Relaxed surfaces of OCs2 (P-3m1)

Miller indices refer to the conventional cell with roughly a = 4.2 Å, c = 6.2 Å. A slab's termination, or an adsorbate's site, needn't be the most stable one. Unless it was free, the lattice is the bulk crystal's, which may come from another functional.

A (0001) slab (4 Cs and 2 O atoms), relaxed in r2SCAN+rVV10:
6
Lattice="4.0856 0 0 -2.0428 3.5382 0 0 0 25.8385" pbc="T T F"
Cs 2.043 1.179 8.03
O 0 0 9.573
Cs 0 2.359 11.113
Cs 2.043 1.179 14.725
O 0 0 16.266
Cs 0 2.359 17.809

A (01-13) slab (18 Cs and 9 O atoms), relaxed in r2SCAN+rVV10:
27
Lattice="4.0856 0 0 -2.0428 12.4199 0 0 0 32.4242" pbc="T T F"
Cs 2.043 1.615 8.11
Cs 0 10.488 9.03
O 2.043 12.23 9.073
Cs 0 4.927 9.787
O 2.043 3.119 10.478
Cs 0 1.346 11.363
Cs 2.043 7.968 11.723
O 0 6.148 12.362
Cs 2.043 4.339 13.033
Cs 0 10.921 13.636
O 2.043 9.091 14.297
Cs 0 7.276 14.949
Cs 0 1.503 15.567
O 0 12.096 16.212
Cs 2.043 10.269 16.857
Cs 2.043 4.496 17.475
O 0 2.681 18.128
Cs 2.043 0.851 18.788
Cs 0 7.432 19.392
O 2.043 5.623 20.062
Cs 0 3.804 20.702
Cs 2.043 10.425 21.062
O 0 8.653 21.946
Cs 2.043 6.845 22.637
Cs 2.043 1.284 23.394
O 2.043 11.961 23.352
Cs 0 10.157 24.314

A (01-12) slab (14 Cs and 7 O atoms), relaxed in r2SCAN+rVV10:
21
Lattice="4.0856 0 0 0 9.5738 0 0 0 31.315" pbc="T T F"
Cs 2.043 1.801 8.064
Cs 2.043 7.704 8.259
O 0 9.409 8.632
Cs 0 4.652 10.417
O 2.043 2.756 10.703
Cs 0 0.837 11.198
Cs 2.043 7.21 12.889
O 0 5.291 13.17
Cs 2.043 3.39 13.466
Cs 0 0.187 15.398
O 2.043 7.846 15.658
Cs 0 5.93 15.917
Cs 2.043 2.728 17.849
O 0 0.827 18.145
Cs 2.043 8.482 18.426
Cs 0 5.281 20.118
O 2.043 3.362 20.612
Cs 0 1.466 20.898
O 0 6.282 22.683
Cs 2.043 7.987 23.056
Cs 2.043 4.317 23.251

A (0001) slab (6 Cs and 3 O atoms), relaxed in r2SCAN+rVV10 with the first 3 atoms held:
9
Lattice="4.0856 0 0 -2.0428 3.5382 0 0 0 32.2868" pbc="T T F"
Cs 2.043 1.179 14.638
O 0 0 16.143
Cs 0 2.359 17.648
Cs 2.043 1.179 7.943
O 0 0 9.486
Cs 0 2.359 11.023
Cs 2.043 1.179 21.264
O 0 0 22.801
Cs 0 2.359 24.344
